Relaxed structures from a DFT study of PF adsorbed on Ni-terminated δ-Ni2Si(100) (axes b < a < c)

They can include metastable forms and reference structures, such as a clean host or a free molecule. Learned potentials proposed many of the starting structures, and made any amorphous part.

A slab (FNi48PSi24), relaxed in rev-vdW-DF2 with the first 32 atoms held:
74
Lattice="10.2355 0 0 -0.551 10.2207 0 0 0 22.5" pbc="T T F"
Ni 0.311 1.679 6
Ni 7.85 4.234 6
Ni 5.154 6.789 6
Ni 2.457 9.344 6
Ni 4.737 0.949 6.646
Ni 2.041 3.504 6.646
Ni 9.58 6.059 6.646
Ni 6.883 8.614 6.646
Si 9.008 0.055 6.872
Si 6.311 2.61 6.872
Si 3.615 5.165 6.872
Si 0.918 7.72 6.872
Si 2.542 1.332 7.232
Si -0.155 3.887 7.232
Si 7.384 6.443 7.232
Si 4.687 8.998 7.232
Ni 8.507 2.226 7.459
Ni 5.81 4.782 7.459
Ni 3.114 7.337 7.459
Ni 0.417 9.892 7.459
Ni 6.777 0.401 8.104
Ni 4.081 2.956 8.104
Ni 1.384 5.511 8.104
Ni 8.923 8.067 8.104
Ni 0.762 2.154 8.508
Ni 8.3 4.709 8.508
Ni 5.604 7.264 8.508
Ni 2.907 9.819 8.508
Ni 9.268 0.329 9.154
Ni 6.571 2.884 9.154
Ni 3.874 5.439 9.154
Ni 1.178 7.994 9.154
Si 4.992 1.218 9.31
Si 2.294 3.781 9.343
Si 9.84 6.334 9.343
Si 7.146 8.882 9.343
Si 8.737 2.465 9.781
Si 6.036 5.025 9.781
Si 3.339 7.572 9.791
Si 0.64 10.13 9.791
Ni 2.773 1.579 9.915
Ni 0.079 4.136 9.928
Ni 7.62 6.69 9.928
Ni 4.922 9.242 9.915
Ni 1.8 5.958 10.541
Ni 9.347 8.506 10.541
Ni 7.22 0.818 10.558
Ni 4.473 3.421 10.558
Ni 0.344 1.725 11.041
Ni 7.89 4.276 11.041
Ni 5.198 6.824 11.041
Ni 2.483 9.371 11.06
Ni 4.705 0.914 11.532
Ni 2.03 3.486 11.579
Ni 9.563 6.041 11.57
Ni 6.866 8.602 11.579
Si 6.307 2.605 11.937
Si 2.496 1.323 12.231
Ni 8.5 2.19 12.249
Ni 5.775 4.773 12.249
Ni 3.094 7.294 12.229
Si 4.681 8.951 12.231
Ni 0.376 9.869 12.229
Si -0.17 3.874 12.256
Si 3.535 5.075 12.304
Si 7.372 6.426 12.256
Si 0.858 7.656 12.267
Si 8.372 10.191 12.304
Ni 6.672 0.385 12.945
Ni 4.071 2.849 12.944
Ni 1.337 5.478 12.905
Ni 8.893 8.017 12.905
P 5.168 1.403 14.099
F 4.247 0.43 15.038

A slab (FNi48PSi24), relaxed in rev-vdW-DF2 with the first 32 atoms held:
74
Lattice="10.2355 0 0 -0.551 10.2207 0 0 0 22.5" pbc="T T F"
Ni 0.311 1.679 6
Ni 7.85 4.234 6
Ni 5.154 6.789 6
Ni 2.457 9.344 6
Ni 4.737 0.949 6.646
Ni 2.041 3.504 6.646
Ni 9.58 6.059 6.646
Ni 6.883 8.614 6.646
Si 9.008 0.055 6.872
Si 6.311 2.61 6.872
Si 3.615 5.165 6.872
Si 0.918 7.72 6.872
Si 2.542 1.332 7.232
Si -0.155 3.887 7.232
Si 7.384 6.443 7.232
Si 4.687 8.998 7.232
Ni 8.507 2.226 7.459
Ni 5.81 4.782 7.459
Ni 3.114 7.337 7.459
Ni 0.417 9.892 7.459
Ni 6.777 0.401 8.104
Ni 4.081 2.956 8.104
Ni 1.384 5.511 8.104
Ni 8.923 8.067 8.104
Ni 0.762 2.154 8.508
Ni 8.3 4.709 8.508
Ni 5.604 7.264 8.508
Ni 2.907 9.819 8.508
Ni 9.268 0.329 9.154
Ni 6.571 2.884 9.154
Ni 3.874 5.439 9.154
Ni 1.178 7.994 9.154
Si 7.133 8.879 9.246
Si 2.3 3.778 9.346
Si 4.99 1.229 9.354
Si 9.846 6.327 9.353
Si 8.731 2.475 9.786
Si 6.035 5.019 9.792
Si 3.338 7.574 9.792
Si 0.653 10.129 9.786
Ni 2.778 1.581 9.937
Ni 0.081 4.136 9.937
Ni 7.622 6.684 9.9
Ni 4.916 9.248 9.9
Ni 4.498 3.403 10.544
Ni 1.807 5.952 10.544
Ni 7.172 0.858 10.556
Ni 9.358 8.485 10.556
Ni 7.896 4.286 11.042
Ni 2.506 9.393 11.042
Ni 0.344 1.713 11.051
Ni 5.193 6.831 11.065
Ni 6.875 8.605 11.441
Ni 4.746 0.919 11.597
Ni 2.022 3.484 11.575
Ni 9.55 6.066 11.597
Si 9 0.047 11.959
Ni 8.468 2.23 12.243
Ni 5.792 4.748 12.225
Si 7.361 6.444 12.226
Ni 3.081 7.317 12.225
Si 4.69 8.974 12.226
Ni 0.423 9.853 12.243
Si 2.534 1.321 12.263
Si 6.234 2.526 12.314
Si -0.166 3.879 12.263
Si 3.554 5.101 12.263
Si 0.838 7.639 12.314
Ni 4.039 2.927 12.909
Ni 1.357 5.468 12.909
Ni 6.806 0.307 12.969
Ni 8.828 8.091 12.969
P 7.73 9.508 14.181
F 9.07 0.121 15.337

A slab (FNi48PSi24), relaxed in rev-vdW-DF2 with the first 32 atoms held:
74
Lattice="10.2355 0 0 -0.551 10.2207 0 0 0 22.5" pbc="T T F"
Ni 0.311 1.679 6
Ni 7.85 4.234 6
Ni 5.154 6.789 6
Ni 2.457 9.344 6
Ni 4.737 0.949 6.646
Ni 2.041 3.504 6.646
Ni 9.58 6.059 6.646
Ni 6.883 8.614 6.646
Si 9.008 0.055 6.872
Si 6.311 2.61 6.872
Si 3.615 5.165 6.872
Si 0.918 7.72 6.872
Si 2.542 1.332 7.232
Si -0.155 3.887 7.232
Si 7.384 6.443 7.232
Si 4.687 8.998 7.232
Ni 8.507 2.226 7.459
Ni 5.81 4.782 7.459
Ni 3.114 7.337 7.459
Ni 0.417 9.892 7.459
Ni 6.777 0.401 8.104
Ni 4.081 2.956 8.104
Ni 1.384 5.511 8.104
Ni 8.923 8.067 8.104
Ni 0.762 2.154 8.508
Ni 8.3 4.709 8.508
Ni 5.604 7.264 8.508
Ni 2.907 9.819 8.508
Ni 9.268 0.329 9.154
Ni 6.571 2.884 9.154
Ni 3.874 5.439 9.154
Ni 1.178 7.994 9.154
Si 4.97 1.194 9.268
Si 2.283 3.787 9.381
Si 9.842 6.336 9.386
Si 7.153 8.872 9.381
Si 8.767 2.497 9.712
Si 6.067 5.055 9.712
Si 3.367 7.557 9.819
Si 0.623 10.156 9.819
Ni 2.76 1.588 9.938
Ni 4.931 9.23 9.938
Ni 0.092 4.14 9.986
Ni 7.623 6.702 9.986
Ni 1.791 5.962 10.546
Ni 9.351 8.498 10.546
Ni 7.34 0.785 10.562
Ni 4.433 3.539 10.562
Ni 7.899 4.285 11.003
Ni 2.453 9.341 11.051
Ni 0.13 1.755 11.184
Ni 5.239 6.613 11.184
Si 6.276 2.573 11.449
Ni 4.67 0.877 11.488
Ni 2.066 3.445 11.646
Ni 9.57 6.049 11.627
Ni 6.823 8.637 11.646
Ni 3.108 7.26 12.222
Ni 0.341 9.882 12.222
Si 2.514 1.291 12.273
Si -0.179 3.871 12.33
Si 7.369 6.417 12.33
Si 0.866 7.665 12.306
Si 4.648 8.967 12.273
Si 8.865 0.101 12.357
Si 3.668 5.025 12.357
Ni 8.249 2.381 12.618
Ni 5.978 4.533 12.618
Ni 1.399 5.46 12.902
Ni 8.871 8.079 12.902
Ni 6.589 0.573 12.969
Ni 4.262 2.777 12.969
P 6.312 2.611 13.916
F 6.573 2.886 15.495
